Relaxed structures: monolayer MoSi2N4 on Rh(100)

The learned potential PET-MAD placed the sheet on the contact. DFT then relaxed the sheet and the contact's outer planes.

The sheet on a slab of the contact (Mo12N48Rh60Si24), relaxed in r2SCAN+rVV10:
144
Lattice="-8.6679 0 0 2.8893 -10.0088 0 0 0 30.858" pbc="T T F"
Rh -3.13 -9.175 6.838
Rh -0.482 -8.341 6.838
Rh 2.167 -7.507 6.838
Rh -3.852 -6.673 6.838
Rh -1.204 -5.838 6.838
Rh 1.445 -5.004 6.838
Rh -4.575 -4.17 6.838
Rh -1.926 -3.336 6.838
Rh 0.722 -2.502 6.838
Rh -5.297 -1.668 6.838
Rh -2.649 -0.834 6.838
Rh 0 0 6.838
Rh 1.204 -9.175 8.636
Rh -4.816 -8.341 8.636
Rh -2.167 -7.507 8.636
Rh 0.481 -6.673 8.636
Rh -5.538 -5.838 8.636
Rh -2.889 -5.004 8.636
Rh -0.241 -4.17 8.636
Rh -6.26 -3.336 8.636
Rh -3.612 -2.502 8.636
Rh -0.963 -1.668 8.636
Rh -6.982 -0.834 8.636
Rh -4.334 0 8.636
Rh -3.13 -9.175 10.542
Rh -0.482 -8.341 10.542
Rh 2.167 -7.507 10.542
Rh -3.852 -6.673 10.542
Rh -1.204 -5.838 10.542
Rh 1.445 -5.004 10.542
Rh -4.575 -4.17 10.542
Rh -1.926 -3.336 10.542
Rh 0.722 -2.502 10.542
Rh -5.297 -1.668 10.542
Rh -2.649 -0.834 10.542
Rh 0 0 10.542
Rh 1.204 -9.175 12.435
Rh -4.816 -8.341 12.435
Rh -2.167 -7.507 12.435
Rh 0.481 -6.673 12.435
Rh -5.538 -5.838 12.435
Rh -2.889 -5.004 12.435
Rh -0.241 -4.17 12.435
Rh -6.26 -3.336 12.435
Rh -3.612 -2.502 12.435
Rh -0.963 -1.668 12.435
Rh -6.982 -0.834 12.435
Rh -4.334 0 12.435
Rh 2.883 -10.002 14.226
Rh -3.123 -9.174 14.24
Rh -0.476 -8.341 14.235
Rh -6.5 -7.503 14.245
Rh -3.848 -6.676 14.23
Rh -1.201 -5.841 14.231
Rh -1.932 -3.34 14.227
Rh -2.656 -0.837 14.233
Rh -7.217 -4.996 14.288
Rh -4.564 -4.178 14.277
Rh 0.712 -2.493 14.266
Rh -5.297 -1.674 14.287
N -4.142 -9.577 16.999
N -1.253 -9.573 17.018
N 1.639 -9.585 17.015
N -5.596 -7.083 16.997
N -2.707 -7.073 17.01
N 0.185 -7.084 17.017
N -7.039 -4.583 16.97
N -4.151 -4.568 16.977
N -1.258 -4.577 17.001
N -5.585 -2.064 16.97
N -2.694 -2.068 17.002
N 0.197 -2.078 16.983
Si -5.588 -8.748 17.489
Si -2.699 -8.741 17.486
Si 0.193 -8.748 17.494
Si 1.628 -6.25 17.483
Si -4.151 -6.242 17.476
Si -1.259 -6.247 17.485
Si -5.595 -3.737 17.469
Si -2.701 -3.738 17.478
Si 0.187 -3.746 17.48
Si -7.031 -1.235 17.48
Si -4.139 -1.232 17.483
Si -1.249 -1.241 17.488
N -5.587 -8.745 19.221
N -2.702 -8.744 19.221
N 0.192 -8.748 19.226
N -4.15 -6.238 19.211
N -1.258 -6.244 19.22
N 1.633 -6.241 19.216
N -5.595 -3.738 19.203
N -2.704 -3.743 19.212
N 0.191 -3.743 19.211
N -7.032 -1.24 19.211
N -4.146 -1.24 19.215
N -1.25 -1.243 19.219
Mo -4.145 -7.909 20.463
Mo -1.256 -7.912 20.465
Mo 1.634 -7.911 20.465
Mo -5.592 -5.407 20.459
Mo -2.703 -5.409 20.461
Mo 0.188 -5.41 20.462
Mo -7.035 -2.907 20.458
Mo -4.147 -2.907 20.458
Mo -1.256 -2.909 20.46
Mo -8.477 -0.405 20.463
Mo -5.589 -0.404 20.462
Mo -2.699 -0.407 20.464
N -5.589 -8.745 21.708
N -2.701 -8.745 21.708
N 0.19 -8.747 21.709
N -4.147 -6.24 21.705
N -1.257 -6.242 21.707
N 1.634 -6.241 21.706
N -5.591 -3.74 21.702
N -2.702 -3.74 21.704
N 0.189 -3.741 21.704
N -7.034 -1.24 21.705
N -4.145 -1.24 21.706
N -1.254 -1.241 21.707
Si -5.59 -8.745 23.442
Si -2.701 -8.745 23.442
Si 0.189 -8.746 23.443
Si -4.146 -6.243 23.439
Si -1.257 -6.243 23.441
Si 1.633 -6.243 23.44
Si -5.59 -3.741 23.437
Si -2.701 -3.74 23.438
Si 0.189 -3.741 23.439
Si -7.034 -1.239 23.44
Si -4.145 -1.239 23.44
Si -1.256 -1.239 23.441
N -4.145 -9.58 23.938
N -1.256 -9.58 23.938
N 1.634 -9.58 23.939
N -5.59 -7.077 23.937
N -2.702 -7.077 23.937
N 0.188 -7.077 23.937
N -7.035 -4.574 23.935
N -4.146 -4.574 23.935
N -1.256 -4.574 23.936
N -5.59 -2.073 23.936
N -2.701 -2.073 23.936
N 0.189 -2.073 23.937

The sheet on a slab of the contact (Mo12N48Rh72Si24), relaxed in r2SCAN+rVV10:
156
Lattice="-8.6679 0 0 2.8893 -10.0088 0 0 0 32.7548" pbc="T T F"
Rh 1.204 -9.175 6.86
Rh -4.816 -8.341 6.86
Rh -2.167 -7.507 6.86
Rh 0.481 -6.673 6.86
Rh -5.538 -5.838 6.86
Rh -2.889 -5.004 6.86
Rh -0.241 -4.17 6.86
Rh -6.26 -3.336 6.86
Rh -3.612 -2.502 6.86
Rh -0.963 -1.668 6.86
Rh -6.982 -0.834 6.86
Rh -4.334 0 6.86
Rh -3.13 -9.175 8.665
Rh -0.482 -8.341 8.665
Rh 2.167 -7.507 8.665
Rh -3.852 -6.673 8.665
Rh -1.204 -5.838 8.665
Rh 1.445 -5.004 8.665
Rh -4.575 -4.17 8.665
Rh -1.926 -3.336 8.665
Rh 0.722 -2.502 8.665
Rh -5.297 -1.668 8.665
Rh -2.649 -0.834 8.665
Rh 0 0 8.665
Rh 1.204 -9.175 10.549
Rh -4.816 -8.341 10.549
Rh -2.167 -7.507 10.549
Rh 0.481 -6.673 10.549
Rh -5.538 -5.838 10.549
Rh -2.889 -5.004 10.549
Rh -0.241 -4.17 10.549
Rh -6.26 -3.336 10.549
Rh -3.612 -2.502 10.549
Rh -0.963 -1.668 10.549
Rh -6.982 -0.834 10.549
Rh -4.334 0 10.549
Rh -3.13 -9.175 12.453
Rh -0.482 -8.341 12.453
Rh 2.167 -7.507 12.453
Rh -3.852 -6.673 12.453
Rh -1.204 -5.838 12.453
Rh 1.445 -5.004 12.453
Rh -4.575 -4.17 12.453
Rh -1.926 -3.336 12.453
Rh 0.722 -2.502 12.453
Rh -5.297 -1.668 12.453
Rh -2.649 -0.834 12.453
Rh 0 0 12.453
Rh 1.204 -9.175 14.332
Rh -4.816 -8.341 14.332
Rh -2.167 -7.507 14.332
Rh 0.481 -6.673 14.332
Rh -5.538 -5.838 14.332
Rh -2.889 -5.004 14.332
Rh -0.241 -4.17 14.332
Rh -6.26 -3.336 14.332
Rh -3.612 -2.502 14.332
Rh -0.963 -1.668 14.332
Rh -6.982 -0.834 14.332
Rh -4.334 0 14.332
Rh -3.135 -9.178 16.13
Rh -3.859 -6.673 16.136
Rh -1.21 -5.831 16.129
Rh -7.216 -5.004 16.141
Rh -4.57 -4.172 16.137
Rh -1.926 -3.332 16.146
Rh -7.941 -2.507 16.132
Rh -5.295 -1.673 16.133
Rh -0.493 -8.334 16.165
Rh 2.167 -7.511 16.186
Rh -2.642 -0.828 16.187
Rh -8.653 -0.006 16.177
N -3.903 -7.9 18.909
N -1.011 -7.911 18.89
N 1.875 -7.896 18.878
N -5.351 -5.397 18.925
N -2.459 -5.409 18.922
N 0.428 -5.401 18.906
N -6.805 -2.898 18.917
N -3.913 -2.908 18.924
N -1.026 -2.907 18.904
N -8.249 -0.392 18.884
N -5.356 -0.401 18.907
N -2.469 -0.407 18.877
Si -3.91 -9.571 19.385
Si -1.022 -9.579 19.387
Si 1.865 -9.57 19.377
Si -5.348 -7.065 19.39
Si -2.457 -7.074 19.395
Si 0.429 -7.067 19.387
Si -6.797 -4.565 19.394
Si -3.905 -4.573 19.401
Si -1.018 -4.572 19.396
Si -5.357 -2.071 19.392
Si -2.469 -2.075 19.39
Si 0.419 -2.066 19.383
N -3.913 -9.575 21.119
N -1.017 -9.576 21.119
N 1.865 -9.571 21.11
N -5.355 -7.073 21.123
N -2.459 -7.076 21.127
N 0.427 -7.073 21.119
N -6.799 -4.568 21.128
N -3.906 -4.572 21.134
N -1.017 -4.569 21.129
N -5.355 -2.068 21.127
N -2.465 -2.065 21.123
N 0.42 -2.062 21.119
Mo -5.355 -8.74 22.366
Mo -2.464 -8.742 22.368
Mo 0.425 -8.74 22.366
Mo -6.798 -6.237 22.37
Mo -3.908 -6.24 22.372
Mo -1.018 -6.238 22.371
Mo -5.353 -3.736 22.373
Mo -2.463 -3.735 22.373
Mo 0.425 -3.733 22.371
Mo -6.8 -1.233 22.368
Mo -3.91 -1.234 22.369
Mo -1.021 -1.231 22.366
N -3.911 -9.573 23.612
N -1.019 -9.574 23.612
N 1.868 -9.573 23.611
N -5.354 -7.073 23.614
N -2.463 -7.074 23.615
N 0.426 -7.073 23.614
N -6.799 -4.569 23.616
N -3.908 -4.571 23.617
N -1.018 -4.57 23.616
N -5.355 -2.066 23.615
N -2.464 -2.066 23.614
N 0.423 -2.065 23.613
Si -3.91 -9.574 25.347
Si -1.02 -9.574 25.348
Si 1.869 -9.574 25.346
Si -5.354 -7.072 25.349
Si -2.464 -7.072 25.35
Si 0.425 -7.072 25.349
Si -5.354 -2.067 25.349
Si -2.465 -2.067 25.349
Si 0.424 -2.067 25.348
Si -6.799 -4.57 25.35
Si -3.909 -4.57 25.351
Si -1.02 -4.57 25.351
N -3.909 -7.906 25.845
N -1.019 -7.906 25.845
N 1.87 -7.906 25.844
N -5.354 -5.404 25.846
N -2.464 -5.404 25.847
N 0.425 -5.404 25.846
N -6.799 -2.901 25.845
N -3.909 -2.901 25.846
N -1.02 -2.901 25.845
N -8.244 -0.399 25.843
N -5.354 -0.398 25.844
N -2.464 -0.399 25.844
